Relaxed point defects in BaSrBi6 (P4/mmm)

Each is one defect in a periodic cell, named by the atoms that it adds and removes. Nearby atoms may have rearranged, and its site needn't be the most stable one. Unless it was free, the lattice is the bulk crystal's, which may come from another functional.

One interstitial H atom (BaBi6HSr), relaxed in r2SCAN+rVV10 with the lattice free:
9
Lattice="0 -5.0398 -0.0005 5.1283 5.0398 0.0699 0.146 10.0786 10.3572" pbc="T T T"
Bi 2.622 2.371 0.342
Bi 0.078 2.37 2.676
Bi 2.687 4.89 2.719
Sr 0.139 4.89 5.162
Bi 2.688 7.41 5.217
Bi 5.06 7.41 7.686
Bi 2.718 9.93 7.677
H 1.089 7.41 9.485
Ba 0.203 9.929 10.303
